Relaxed structures from a DFT study of Cu at the Σ5 (310)[001] symmetric tilt grain boundary in fcc Ir

They can include metastable forms and reference structures, such as a clean host or a free molecule. Learned potentials proposed many of the starting structures, and made any amorphous part.

A periodic cell (CuIr175), relaxed in r2SCAN with the first 24 atoms held:
176
Lattice="7.69 6.0794 0 -7.69 6.0794 0 0 0 27.5599" pbc="T T T"
Ir -0.961 2.527 0.591
Ir 2.884 2.526 0.591
Ir -0.961 8.606 0.591
Ir 2.884 8.606 0.591
Ir -6.729 6.672 1.089
Ir -2.884 6.672 1.089
Ir 0.961 6.672 1.089
Ir 4.806 6.672 1.089
Ir -4.806 4.866 1.811
Ir -0.961 4.866 1.811
Ir 2.884 4.866 1.811
Ir -0.961 10.945 1.811
Ir -0.961 1.826 25.749
Ir -4.806 7.905 25.749
Ir -0.961 7.905 25.749
Ir 2.884 7.905 25.749
Ir -2.884 3.633 26.471
Ir 0.961 3.632 26.471
Ir -2.884 9.712 26.471
Ir 0.961 9.712 26.471
Ir -4.806 5.566 26.968
Ir -0.961 5.566 26.968
Ir 2.884 5.566 26.968
Ir 6.729 5.566 26.968
Ir -2.881 3.015 2.318
Ir 0.961 3.015 2.317
Ir -2.883 9.096 2.315
Ir 0.962 9.096 2.315
Ir -0.961 1.215 2.922
Ir -4.805 7.301 2.914
Ir -0.961 7.301 2.914
Ir 2.882 7.301 2.913
Ir -6.73 5.449 3.54
Ir -2.885 5.448 3.541
Ir 0.96 5.448 3.541
Ir 4.804 5.449 3.54
Ir -0.963 3.635 4.187
Ir 2.881 3.635 4.186
Ir -0.963 9.714 4.189
Ir 2.882 9.714 4.186
Ir 0.969 1.827 4.763
Ir -2.883 7.901 4.759
Ir 0.958 7.901 4.758
Ir 4.797 7.905 4.764
Ir -4.808 6.068 5.359
Ir -0.962 6.069 5.361
Ir 2.884 6.068 5.359
Ir 6.728 6.07 5.359
Ir -2.885 4.252 5.977
Ir 0.959 4.252 5.978
Ir 4.806 4.255 5.981
Ir 0.958 10.334 5.981
Ir -0.963 2.415 6.609
Ir 2.891 2.414 6.609
Ir -0.963 8.496 6.618
Ir 2.875 8.492 6.609
Ir -6.729 6.694 7.174
Ir -2.883 6.693 7.178
Ir 0.956 6.693 7.178
Ir 4.802 6.694 7.176
Ir -4.809 4.855 7.803
Ir -0.963 4.854 7.806
Ir 2.882 4.855 7.803
Ir -0.963 10.941 7.791
Ir -2.89 3.034 8.423
Ir 0.961 3.033 8.423
Ir -2.893 9.108 8.421
Ir 0.967 9.108 8.42
Ir -0.964 1.188 9.026
Ir -4.809 7.28 9.025
Ir -0.964 7.287 9.03
Ir 2.881 7.279 9.025
Ir -6.742 5.465 9.59
Ir -2.886 5.469 9.592
Ir 0.96 5.469 9.592
Ir 4.816 5.464 9.59
Ir -0.964 3.654 10.239
Ir 2.903 3.657 10.24
Cu -0.964 9.723 10.228
Ir 2.859 9.736 10.241
Ir 0.963 1.798 10.864
Ir -2.877 7.887 10.877
Ir 0.947 7.887 10.877
Ir 4.798 7.877 10.865
Ir -4.812 6.083 11.465
Ir -0.965 6.106 11.465
Ir 2.881 6.083 11.465
Ir 6.725 6.102 11.458
Ir 4.806 4.232 11.949
Ir 0.951 10.31 11.948
Ir -2.893 4.235 11.962
Ir 0.961 4.235 11.962
Ir -0.964 2.407 12.685
Ir 2.881 2.426 12.698
Ir -0.965 8.477 12.73
Ir 2.881 8.504 12.696
Ir -6.736 6.569 13.184
Ir -2.899 6.565 13.19
Ir 0.97 6.566 13.19
Ir 4.808 6.569 13.184
Ir -2.882 3.556 14.367
Ir 0.958 3.556 14.367
Ir -2.882 9.642 14.357
Ir 0.957 9.642 14.357
Ir -4.81 5.49 14.871
Ir -0.964 5.485 14.869
Ir 2.882 5.489 14.871
Ir 6.726 5.487 14.865
Ir 0.958 1.216 15.583
Ir -2.888 7.3 15.582
Ir 0.959 7.3 15.582
Ir 4.802 7.296 15.583
Ir -0.964 3.067 16.092
Ir 2.883 3.067 16.086
Ir -0.964 9.144 16.082
Ir 2.879 9.147 16.086
Ir -2.887 4.861 16.691
Ir 0.958 4.861 16.692
Ir 4.804 4.86 16.69
Ir 0.957 10.94 16.691
Ir -4.808 6.713 17.316
Ir -0.963 6.715 17.313
Ir 2.881 6.713 17.316
Ir 6.726 6.712 17.314
Ir -2.885 2.445 17.962
Ir 0.961 2.445 17.962
Ir -2.884 8.525 17.962
Ir 0.961 8.525 17.962
Ir -4.808 4.257 18.531
Ir -0.964 4.258 18.532
Ir 2.882 4.257 18.531
Ir -0.963 10.335 18.53
Ir -6.732 6.088 19.134
Ir -2.886 6.088 19.135
Ir 0.958 6.088 19.135
Ir 4.804 6.088 19.134
Ir -0.962 1.823 19.753
Ir -4.807 7.903 19.754
Ir -0.962 7.902 19.754
Ir 2.882 7.903 19.754
Ir -2.885 3.664 20.381
Ir 0.96 3.664 20.381
Ir -2.885 9.744 20.381
Ir 0.96 9.744 20.381
Ir -4.807 5.46 20.952
Ir -0.962 5.46 20.952
Ir 2.883 5.46 20.952
Ir 6.728 5.459 20.952
Ir 0.96 1.221 21.579
Ir -2.885 7.301 21.58
Ir 0.959 7.301 21.58
Ir 4.805 7.301 21.579
Ir -0.961 3.036 22.198
Ir 2.884 3.036 22.199
Ir -0.961 9.116 22.199
Ir 2.884 9.115 22.199
Ir -2.884 4.866 22.802
Ir 0.961 4.866 22.802
Ir 4.806 4.866 22.802
Ir 0.961 10.946 22.802
Ir -4.808 6.679 23.37
Ir -0.963 6.679 23.371
Ir 2.882 6.679 23.371
Ir 6.727 6.678 23.37
Ir -2.884 2.411 24.019
Ir 0.961 2.411 24.019
Ir -2.884 8.49 24.019
Ir 0.961 8.49 24.019
Ir -4.806 4.263 24.645
Ir -0.96 4.262 24.644
Ir 2.885 4.263 24.644
Ir -0.96 10.342 24.645
Ir -6.728 6.057 25.243
Ir -2.883 6.057 25.243
Ir 0.962 6.057 25.243
Ir 4.807 6.057 25.243

A periodic cell (CuIr175), relaxed in r2SCAN with the first 24 atoms held:
176
Lattice="7.69 6.0794 0 -7.69 6.0794 0 0 0 27.5599" pbc="T T T"
Ir -0.961 2.527 0.591
Ir 2.884 2.526 0.591
Ir -0.961 8.606 0.591
Ir 2.884 8.606 0.591
Ir -6.729 6.672 1.089
Ir -2.884 6.672 1.089
Ir 0.961 6.672 1.089
Ir 4.806 6.672 1.089
Ir -4.806 4.866 1.811
Ir -0.961 4.866 1.811
Ir 2.884 4.866 1.811
Ir -0.961 10.945 1.811
Ir -0.961 1.826 25.749
Ir -4.806 7.905 25.749
Ir -0.961 7.905 25.749
Ir 2.884 7.905 25.749
Ir -2.884 3.633 26.471
Ir 0.961 3.632 26.471
Ir -2.884 9.712 26.471
Ir 0.961 9.712 26.471
Ir -4.806 5.566 26.968
Ir -0.961 5.566 26.968
Ir 2.884 5.566 26.968
Ir 6.729 5.566 26.968
Ir -2.882 3.017 2.317
Ir 0.961 3.016 2.317
Ir -2.883 9.097 2.314
Ir 0.962 9.097 2.314
Ir -0.961 1.22 2.919
Ir -4.806 7.302 2.913
Ir -0.961 7.302 2.914
Ir 2.883 7.302 2.913
Ir -6.729 5.449 3.54
Ir -2.885 5.45 3.541
Ir 0.959 5.45 3.541
Ir 4.804 5.449 3.541
Ir -0.963 3.636 4.189
Ir 2.882 3.635 4.188
Ir -0.963 9.717 4.188
Ir 2.882 9.715 4.188
Ir 0.96 1.824 4.759
Ir -2.883 7.904 4.756
Ir 0.959 7.904 4.757
Ir 4.805 7.903 4.758
Ir -4.805 6.072 5.358
Ir -0.962 6.073 5.359
Ir 2.881 6.072 5.358
Ir 6.728 6.069 5.369
Ir -2.886 4.256 5.979
Ir 0.961 4.256 5.979
Ir 4.804 4.258 5.978
Ir 0.96 10.337 5.978
Ir -0.963 2.414 6.606
Ir 2.887 2.417 6.605
Ir -0.963 8.494 6.608
Ir 2.877 8.496 6.605
Ir -6.721 6.703 7.183
Ir -2.884 6.697 7.177
Ir 0.958 6.697 7.177
Ir 4.794 6.703 7.183
Ir -4.811 4.855 7.803
Ir -0.962 4.855 7.803
Ir 2.885 4.855 7.804
Ir -0.963 10.941 7.795
Ir -2.889 3.04 8.418
Ir 0.96 3.04 8.418
Ir -2.88 9.123 8.429
Ir 0.952 9.123 8.429
Ir -0.964 1.213 9.031
Ir -4.801 7.29 9.027
Ir -0.965 7.293 9.039
Ir 2.874 7.291 9.027
Ir -6.734 5.475 9.597
Ir -2.886 5.476 9.593
Ir 0.959 5.476 9.594
Ir 4.807 5.474 9.597
Ir -0.964 3.651 10.237
Ir 2.881 3.663 10.238
Ir 2.881 9.742 10.238
Ir -0.963 9.751 10.257
Ir 0.959 1.806 10.864
Ir -2.874 7.886 10.873
Ir 0.943 7.885 10.874
Ir 4.802 7.886 10.864
Ir -0.966 6.064 11.437
Ir -4.807 6.091 11.47
Ir 2.876 6.092 11.471
Ir 6.724 6.082 11.472
Ir -2.886 4.246 11.967
Ir 0.954 4.245 11.966
Ir 4.781 4.25 11.981
Ir 0.977 10.328 11.981
Ir -0.964 2.441 12.693
Ir 2.891 2.432 12.683
Ir 2.869 8.511 12.684
Cu -0.964 8.532 12.771
Ir -6.726 6.593 13.192
Ir -2.881 6.59 13.183
Ir 0.952 6.588 13.183
Ir 4.798 6.594 13.192
Ir -2.882 3.548 14.368
Ir 0.959 3.548 14.368
Ir -2.907 9.63 14.36
Ir 0.982 9.631 14.361
Ir -4.807 5.482 14.867
Ir -0.964 5.49 14.853
Ir 2.88 5.483 14.868
Ir 6.727 5.475 14.854
Ir 0.956 1.211 15.591
Ir -2.887 7.292 15.577
Ir 0.957 7.292 15.577
Ir 4.805 7.291 15.592
Ir -0.964 3.061 16.095
Ir 2.871 3.057 16.1
Ir -0.964 9.143 16.064
Ir 2.891 9.136 16.099
Ir -2.884 4.858 16.69
Ir 0.956 4.858 16.69
Ir 4.802 4.854 16.687
Ir 0.96 10.934 16.687
Ir -4.807 6.708 17.316
Ir -0.963 6.709 17.31
Ir 2.88 6.707 17.316
Ir 6.726 6.706 17.32
Ir -2.885 2.441 17.966
Ir 0.962 2.441 17.966
Ir -2.881 8.519 17.958
Ir 0.958 8.519 17.958
Ir -4.808 4.254 18.532
Ir -0.963 4.253 18.533
Ir 2.882 4.254 18.532
Ir -0.963 10.333 18.529
Ir -6.73 6.083 19.137
Ir -2.885 6.084 19.134
Ir 0.957 6.084 19.134
Ir 4.803 6.083 19.136
Ir -0.962 1.819 19.754
Ir -4.805 7.899 19.755
Ir -0.962 7.9 19.751
Ir 2.881 7.899 19.755
Ir -2.885 3.661 20.383
Ir 0.959 3.661 20.383
Ir -2.886 9.741 20.38
Ir 0.961 9.741 20.38
Ir -4.806 5.456 20.953
Ir -0.962 5.457 20.953
Ir 2.882 5.456 20.953
Ir 6.728 5.456 20.951
Ir 0.961 1.218 21.58
Ir -2.884 7.298 21.579
Ir 0.959 7.298 21.579
Ir 4.803 7.298 21.58
Ir -0.961 3.033 22.199
Ir 2.884 3.034 22.199
Ir -0.961 9.113 22.198
Ir 2.884 9.113 22.198
Ir -2.884 4.865 22.803
Ir 0.961 4.864 22.803
Ir 4.806 4.865 22.802
Ir 0.961 10.944 22.802
Ir -4.807 6.677 23.371
Ir -0.963 6.677 23.371
Ir 2.882 6.677 23.371
Ir 6.727 6.676 23.369
Ir -2.884 2.409 24.019
Ir 0.961 2.409 24.018
Ir -2.884 8.489 24.019
Ir 0.961 8.489 24.019
Ir -4.805 4.262 24.644
Ir -0.961 4.262 24.645
Ir 2.885 4.262 24.644
Ir -0.96 10.341 24.644
Ir -6.728 6.056 25.243
Ir -2.883 6.056 25.244
Ir 0.962 6.056 25.243
Ir 4.807 6.056 25.243

A slab (CuIr175), relaxed in r2SCAN with the first 24 atoms held:
176
Lattice="7.69 6.0794 0 -7.69 6.0794 0 0 0 39.18" pbc="T T F"
Ir -0.961 1.838 17.777
Ir -4.806 7.916 17.777
Ir -0.96 7.917 17.777
Ir 2.884 7.917 17.777
Ir -2.883 3.642 18.5
Ir 0.962 3.641 18.5
Ir -2.883 9.721 18.5
Ir 0.962 9.721 18.5
Ir -4.806 5.579 18.999
Ir -0.961 5.579 18.999
Ir 2.884 5.579 18.999
Ir 6.73 5.579 18.999
Ir -0.961 2.539 20.18
Ir 2.884 2.539 20.18
Ir -0.96 8.618 20.18
Ir 2.884 8.618 20.18
Ir -6.728 6.681 20.678
Ir -2.883 6.681 20.678
Ir 0.962 6.681 20.678
Ir 4.807 6.681 20.678
Ir -4.806 4.878 21.401
Ir -0.961 4.878 21.401
Ir 2.884 4.877 21.401
Ir -0.96 10.957 21.401
Ir -2.888 3.672 6.49
Ir 0.957 3.671 6.49
Ir -2.888 9.751 6.49
Ir 0.957 9.751 6.49
Ir -4.81 5.445 7.03
Ir -0.965 5.445 7.03
Ir 2.88 5.445 7.03
Ir 6.725 5.445 7.03
Ir 0.959 1.213 7.559
Ir -2.886 7.293 7.559
Ir 0.959 7.293 7.559
Ir 4.804 7.293 7.559
Ir -0.965 3.026 8.089
Ir 2.88 3.026 8.089
Ir -0.965 9.105 8.089
Ir 2.88 9.105 8.089
Ir -2.885 4.899 8.76
Ir 0.96 4.899 8.76
Ir 4.805 4.899 8.76
Ir 0.96 10.978 8.76
Ir -4.807 6.736 9.355
Ir -0.962 6.736 9.355
Ir 2.883 6.736 9.355
Ir 6.728 6.736 9.355
Ir -2.885 2.439 9.961
Ir 0.96 2.439 9.961
Ir -2.885 8.519 9.961
Ir 0.96 8.519 9.961
Ir -4.807 4.262 10.563
Ir -0.962 4.262 10.563
Ir 2.883 4.262 10.563
Ir -0.962 10.341 10.563
Ir -6.73 6.092 11.167
Ir -2.885 6.092 11.167
Ir 0.96 6.092 11.167
Ir 4.805 6.092 11.167
Ir -0.963 1.833 11.796
Ir -4.808 7.912 11.796
Ir -0.963 7.912 11.796
Ir 2.882 7.912 11.796
Ir -2.885 3.655 12.394
Ir 0.96 3.655 12.394
Ir -2.885 9.734 12.394
Ir 0.96 9.734 12.393
Ir -4.806 5.466 12.983
Ir -0.961 5.466 12.984
Ir 2.883 5.466 12.984
Ir 6.728 5.466 12.984
Ir 0.96 1.23 13.616
Ir -2.885 7.309 13.616
Ir 0.96 7.309 13.616
Ir 4.805 7.309 13.616
Ir -0.962 3.044 14.23
Ir 2.883 3.044 14.23
Ir -0.962 9.123 14.23
Ir 2.883 9.123 14.23
Ir -2.885 4.872 14.827
Ir 0.96 4.872 14.827
Ir 4.805 4.872 14.827
Ir 0.96 10.951 14.826
Ir -4.806 6.685 15.398
Ir -0.961 6.685 15.398
Ir 2.884 6.685 15.398
Ir 6.729 6.685 15.398
Ir -2.884 2.422 16.051
Ir 0.961 2.422 16.051
Ir -2.884 8.502 16.051
Ir 0.961 8.502 16.051
Ir -4.806 4.273 16.672
Ir -0.96 4.273 16.672
Ir 2.884 4.273 16.672
Ir -0.961 10.353 16.672
Ir -6.728 6.066 17.274
Ir -2.884 6.066 17.275
Ir 0.961 6.066 17.274
Ir 4.807 6.066 17.275
Ir -2.883 3.026 21.903
Ir 0.962 3.027 21.904
Ir -2.884 9.106 21.906
Ir 0.961 9.106 21.904
Ir -0.962 1.233 22.507
Ir -4.806 7.313 22.506
Ir -0.961 7.313 22.505
Ir 2.885 7.312 22.506
Ir -6.73 5.462 23.127
Ir -2.884 5.462 23.126
Ir 0.962 5.462 23.128
Ir 4.806 5.46 23.131
Ir -0.961 3.646 23.78
Ir 2.884 3.646 23.782
Ir -0.961 9.725 23.782
Ir 2.883 9.725 23.78
Ir 0.961 1.832 24.352
Ir -2.885 7.912 24.35
Ir 0.96 7.912 24.352
Ir 4.805 7.911 24.354
Ir -4.807 6.084 24.947
Ir -0.961 6.084 24.947
Ir 2.885 6.081 24.948
Ir 6.726 6.082 24.948
Ir -2.885 4.269 25.56
Ir 0.96 4.269 25.561
Ir 4.805 4.264 25.58
Ir 0.961 10.348 25.561
Ir -0.96 2.426 26.194
Ir 2.883 2.426 26.196
Ir -0.961 8.506 26.195
Ir 2.883 8.505 26.194
Ir -6.729 6.696 26.782
Ir -2.885 6.697 26.782
Ir 0.959 6.696 26.782
Ir 4.805 6.695 26.783
Ir -4.807 4.873 27.38
Ir -0.963 4.874 27.381
Ir 2.875 4.874 27.394
Ir -0.955 10.954 27.393
Ir -2.885 3.052 28.008
Ir 0.962 3.051 28.012
Ir -2.884 9.133 28.009
Ir 0.958 9.132 28.012
Ir -0.957 1.222 28.614
Ir -4.803 7.299 28.617
Ir -0.967 7.3 28.618
Ir 2.878 7.301 28.614
Ir -6.723 5.482 29.212
Ir -2.885 5.487 29.227
Ir 0.955 5.482 29.212
Ir 4.805 5.483 29.219
Ir -0.965 3.699 29.818
Ir 2.883 3.692 29.833
Ir -0.961 9.772 29.832
Ir 2.886 9.779 29.818
Ir 0.962 1.862 30.415
Ir -2.885 7.945 30.418
Ir 0.958 7.942 30.414
Ir 4.805 7.93 30.412
Ir -4.795 6.071 31.088
Ir -0.98 6.07 31.09
Ir 2.883 6.062 31.089
Ir 6.723 6.062 31.087
Ir -2.886 4.225 31.575
Ir 4.805 4.238 31.623
Ir 0.944 4.261 31.618
Ir 0.974 10.339 31.619
Ir -0.96 2.401 32.141
Ir 2.869 2.408 32.145
Ir -0.952 8.489 32.145
Ir 2.876 8.48 32.142
Ir -6.717 6.709 32.676
Cu -2.886 6.694 32.668
Ir 0.942 6.709 32.676
Ir 4.803 6.709 32.687

A slab (CuIr175), relaxed in r2SCAN with the first 24 atoms held:
176
Lattice="7.69 6.0794 0 -7.69 6.0794 0 0 0 39.18" pbc="T T F"
Ir -0.961 1.838 17.777
Ir -4.806 7.916 17.777
Ir -0.96 7.917 17.777
Ir 2.884 7.917 17.777
Ir -2.883 3.642 18.5
Ir 0.962 3.641 18.5
Ir -2.883 9.721 18.5
Ir 0.962 9.721 18.5
Ir -4.806 5.579 18.999
Ir -0.961 5.579 18.999
Ir 2.884 5.579 18.999
Ir 6.73 5.579 18.999
Ir -0.961 2.539 20.18
Ir 2.884 2.539 20.18
Ir -0.96 8.618 20.18
Ir 2.884 8.618 20.18
Ir -6.728 6.681 20.678
Ir -2.883 6.681 20.678
Ir 0.962 6.681 20.678
Ir 4.807 6.681 20.678
Ir -4.806 4.878 21.401
Ir -0.961 4.878 21.401
Ir 2.884 4.877 21.401
Ir -0.96 10.957 21.401
Ir -2.888 3.672 6.49
Ir 0.957 3.672 6.49
Ir -2.888 9.751 6.49
Ir 0.957 9.752 6.49
Ir -4.81 5.445 7.029
Ir -0.965 5.445 7.029
Ir 2.88 5.445 7.029
Ir 6.725 5.445 7.029
Ir 0.959 1.214 7.559
Ir -2.886 7.293 7.559
Ir 0.959 7.293 7.559
Ir 4.804 7.293 7.559
Ir -0.965 3.026 8.088
Ir 2.88 3.026 8.088
Ir -0.965 9.106 8.088
Ir 2.88 9.106 8.088
Ir -2.885 4.899 8.759
Ir 0.96 4.899 8.759
Ir 4.805 4.9 8.759
Ir 0.96 10.979 8.759
Ir -4.807 6.736 9.355
Ir -0.962 6.736 9.355
Ir 2.883 6.736 9.355
Ir 6.728 6.736 9.355
Ir -2.885 2.44 9.96
Ir 0.96 2.44 9.96
Ir -2.885 8.519 9.96
Ir 0.96 8.519 9.96
Ir -4.807 4.262 10.563
Ir -0.962 4.262 10.563
Ir 2.883 4.262 10.563
Ir -0.962 10.341 10.563
Ir -6.73 6.092 11.166
Ir -2.885 6.092 11.166
Ir 0.96 6.092 11.166
Ir 4.805 6.092 11.166
Ir -0.963 1.833 11.796
Ir -4.808 7.913 11.796
Ir -0.963 7.913 11.796
Ir 2.882 7.913 11.796
Ir -2.885 3.655 12.393
Ir 0.96 3.655 12.393
Ir -2.885 9.735 12.393
Ir 0.96 9.735 12.393
Ir -4.806 5.466 12.983
Ir -0.961 5.466 12.983
Ir 2.884 5.466 12.983
Ir 6.728 5.466 12.983
Ir 0.96 1.23 13.616
Ir -2.885 7.309 13.616
Ir 0.96 7.309 13.616
Ir 4.805 7.309 13.616
Ir -0.962 3.044 14.23
Ir 2.883 3.044 14.23
Ir -0.962 9.124 14.23
Ir 2.883 9.124 14.23
Ir -2.885 4.872 14.826
Ir 0.96 4.872 14.826
Ir 4.805 4.872 14.827
Ir 0.96 10.951 14.826
Ir -4.806 6.686 15.397
Ir -0.961 6.686 15.398
Ir 2.884 6.686 15.398
Ir 6.729 6.686 15.398
Ir -2.884 2.422 16.051
Ir 0.961 2.422 16.051
Ir -2.884 8.502 16.051
Ir 0.961 8.502 16.051
Ir -4.806 4.273 16.672
Ir -0.961 4.273 16.672
Ir 2.885 4.273 16.672
Ir -0.961 10.353 16.672
Ir -6.729 6.066 17.274
Ir -2.884 6.066 17.274
Ir 0.961 6.066 17.274
Ir 4.806 6.066 17.275
Ir -2.884 3.026 21.904
Ir 0.961 3.026 21.904
Ir -2.883 9.107 21.903
Ir 0.961 9.107 21.903
Ir -0.96 1.232 22.51
Ir -4.806 7.314 22.506
Ir -0.96 7.313 22.506
Ir 2.884 7.313 22.506
Ir -6.727 5.462 23.127
Ir -2.883 5.464 23.126
Ir 0.96 5.463 23.126
Ir 4.804 5.461 23.127
Ir -0.962 3.646 23.78
Ir 2.883 3.645 23.781
Ir -0.962 9.727 23.78
Ir 2.884 9.725 23.781
Ir 0.959 1.831 24.352
Ir -2.884 7.913 24.352
Ir 0.96 7.913 24.352
Ir 4.806 7.91 24.351
Ir -4.805 6.083 24.946
Ir -0.962 6.085 24.948
Ir 2.881 6.083 24.946
Ir 6.728 6.082 24.956
Ir -2.884 4.27 25.561
Ir 0.96 4.27 25.562
Ir 4.805 4.271 25.562
Ir 0.962 10.351 25.561
Ir -0.961 2.425 26.191
Ir 2.886 2.427 26.192
Ir -0.962 8.505 26.199
Ir 2.881 8.507 26.192
Ir -6.721 6.698 26.793
Ir -2.882 6.695 26.785
Ir 0.958 6.696 26.785
Ir 4.796 6.698 26.793
Ir -4.807 4.871 27.381
Ir -0.963 4.873 27.381
Ir 2.882 4.87 27.381
Ir -0.963 10.951 27.379
Ir -2.886 3.055 28.007
Ir 0.961 3.054 28.007
Ir -2.881 9.131 28.014
Ir 0.955 9.131 28.013
Ir -0.963 1.225 28.614
Ir -4.805 7.303 28.607
Ir -0.963 7.306 28.635
Ir 2.882 7.304 28.607
Ir -6.729 5.478 29.215
Ir -2.881 5.482 29.217
Ir 0.957 5.482 29.217
Ir 4.805 5.478 29.216
Ir -0.962 3.697 29.82
Ir 2.88 3.696 29.817
Ir -0.963 9.764 29.829
Ir 2.885 9.777 29.817
Ir 0.952 1.856 30.407
Ir -2.889 7.934 30.431
Ir 0.963 7.936 30.431
Ir 4.814 7.936 30.406
Ir 6.725 6.043 31.097
Ir -4.815 6.064 31.092
Ir -0.963 6.062 31.081
Ir 2.886 6.066 31.09
Ir -2.881 4.246 31.618
Ir 0.955 4.245 31.618
Ir 4.774 4.262 31.602
Ir 0.989 10.343 31.603
Ir -0.964 2.4 32.143
Ir 2.88 2.4 32.135
Ir 2.882 8.481 32.135
Cu -0.964 8.52 32.171
Ir -6.729 6.724 32.688
Ir -2.896 6.686 32.667
Ir 0.969 6.688 32.668
Ir 4.799 6.725 32.688

A slab (CuIr176), relaxed in r2SCAN with the first 24 atoms held:
177
Lattice="7.69 6.0794 0 -7.69 6.0794 0 0 0 39.18" pbc="T T F"
Ir -0.961 1.838 17.777
Ir -4.806 7.916 17.777
Ir -0.96 7.917 17.777
Ir 2.884 7.917 17.777
Ir -2.883 3.642 18.5
Ir 0.962 3.641 18.5
Ir -2.883 9.721 18.5
Ir 0.962 9.721 18.5
Ir -4.806 5.579 18.999
Ir -0.961 5.579 18.999
Ir 2.884 5.579 18.999
Ir 6.73 5.579 18.999
Ir -0.961 2.539 20.18
Ir 2.884 2.539 20.18
Ir -0.96 8.618 20.18
Ir 2.884 8.618 20.18
Ir -6.728 6.681 20.678
Ir -2.883 6.681 20.678
Ir 0.962 6.681 20.678
Ir 4.807 6.681 20.678
Ir -4.806 4.878 21.401
Ir -0.961 4.878 21.401
Ir 2.884 4.877 21.401
Ir -0.96 10.957 21.401
Ir -2.888 3.672 6.49
Ir 0.957 3.672 6.49
Ir -2.888 9.751 6.49
Ir 0.957 9.751 6.49
Ir -4.81 5.445 7.03
Ir -0.965 5.445 7.03
Ir 2.88 5.445 7.03
Ir 6.725 5.445 7.03
Ir 0.959 1.213 7.559
Ir -2.886 7.293 7.559
Ir 0.959 7.293 7.559
Ir 4.804 7.293 7.559
Ir -0.965 3.026 8.088
Ir 2.88 3.026 8.089
Ir -0.965 9.105 8.088
Ir 2.88 9.105 8.088
Ir -2.885 4.899 8.76
Ir 0.96 4.899 8.76
Ir 4.805 4.899 8.76
Ir 0.96 10.979 8.76
Ir -4.807 6.736 9.355
Ir -0.962 6.736 9.355
Ir 2.883 6.736 9.355
Ir 6.728 6.736 9.355
Ir -2.885 2.439 9.961
Ir 0.96 2.439 9.961
Ir -2.885 8.519 9.961
Ir 0.96 8.519 9.961
Ir -4.807 4.262 10.563
Ir -0.962 4.262 10.563
Ir 2.883 4.262 10.563
Ir -0.962 10.341 10.563
Ir -6.73 6.092 11.166
Ir -2.885 6.092 11.167
Ir 0.96 6.092 11.167
Ir 4.805 6.092 11.166
Ir -0.963 1.833 11.796
Ir -4.808 7.912 11.796
Ir -0.963 7.912 11.796
Ir 2.882 7.912 11.796
Ir -2.885 3.655 12.393
Ir 0.96 3.655 12.393
Ir -2.885 9.735 12.393
Ir 0.96 9.735 12.393
Ir -4.806 5.466 12.983
Ir -0.961 5.466 12.983
Ir 2.884 5.466 12.984
Ir 6.729 5.466 12.983
Ir 0.96 1.23 13.616
Ir -2.885 7.309 13.616
Ir 0.96 7.309 13.616
Ir 4.805 7.309 13.616
Ir -0.962 3.044 14.23
Ir 2.883 3.044 14.23
Ir -0.962 9.123 14.23
Ir 2.883 9.123 14.23
Ir -2.885 4.872 14.826
Ir 0.96 4.872 14.827
Ir 4.805 4.872 14.826
Ir 0.96 10.951 14.826
Ir -4.806 6.685 15.398
Ir -0.961 6.685 15.398
Ir 2.884 6.685 15.398
Ir 6.729 6.685 15.398
Ir -2.884 2.422 16.051
Ir 0.961 2.422 16.051
Ir -2.884 8.501 16.051
Ir 0.961 8.502 16.051
Ir -4.805 4.273 16.672
Ir -0.961 4.273 16.672
Ir 2.884 4.273 16.672
Ir -0.961 10.352 16.672
Ir -6.729 6.066 17.274
Ir -2.884 6.066 17.275
Ir 0.961 6.066 17.275
Ir 4.806 6.066 17.275
Ir -2.884 3.027 21.903
Ir 0.961 3.026 21.904
Ir -2.883 9.106 21.904
Ir 0.962 9.105 21.905
Ir -0.961 1.233 22.507
Ir -4.806 7.313 22.507
Ir -0.961 7.312 22.507
Ir 2.885 7.312 22.507
Ir -6.729 5.462 23.128
Ir -2.884 5.462 23.127
Ir 0.961 5.462 23.126
Ir 4.807 5.462 23.127
Ir -0.962 3.646 23.781
Ir 2.884 3.646 23.781
Ir -0.962 9.726 23.78
Ir 2.884 9.726 23.78
Ir 0.96 7.913 24.35
Ir 0.96 1.833 24.353
Ir -2.885 7.912 24.352
Ir 4.806 7.912 24.352
Ir -4.808 6.084 24.948
Ir -0.962 6.083 24.948
Ir 2.883 6.084 24.948
Ir 6.729 6.084 24.948
Ir -2.885 4.269 25.564
Ir 0.961 4.268 25.564
Ir 4.806 4.269 25.564
Ir 0.961 10.349 25.563
Ir -0.961 2.425 26.197
Ir 2.883 2.426 26.196
Ir -0.963 8.507 26.194
Ir 2.886 8.507 26.194
Ir -6.73 6.695 26.787
Ir -2.886 6.695 26.786
Ir 0.961 6.696 26.774
Ir 4.806 6.695 26.786
Ir -4.808 4.874 27.383
Ir -0.962 4.871 27.38
Ir 2.882 4.872 27.38
Ir -0.962 10.953 27.383
Ir -2.885 3.051 28.014
Ir 0.96 3.052 28.019
Ir -2.885 9.13 28.013
Ir 0.96 9.134 28.01
Ir -0.962 1.223 28.622
Ir -4.807 7.303 28.621
Ir -0.956 7.301 28.607
Ir 2.877 7.3 28.607
Ir -6.729 5.482 29.222
Ir -2.882 5.479 29.215
Ir 0.961 5.476 29.215
Ir 4.804 5.479 29.215
Ir -0.96 3.695 29.828
Ir 2.881 3.695 29.828
Ir -0.961 9.775 29.822
Ir 2.882 9.775 29.822
Ir 0.961 1.857 30.426
Ir -2.882 7.938 30.422
Ir 0.96 7.934 30.409
Ir 4.803 7.938 30.422
Ir -4.802 6.065 31.097
Ir -0.964 6.072 31.081
Ir 2.881 6.073 31.081
Ir 6.719 6.064 31.096
Ir -2.891 4.253 31.619
Ir 0.96 4.28 31.633
Ir 4.809 4.253 31.619
Ir 0.959 10.33 31.623
Ir -0.959 8.486 32.147
Ir 2.875 8.486 32.148
Ir -0.99 2.407 32.164
Ir 2.908 2.408 32.165
Ir -6.732 6.669 32.695
Ir -2.871 6.701 32.691
Ir 0.958 6.724 32.692
Ir 4.787 6.701 32.691
Cu 0.959 2.9 33.722
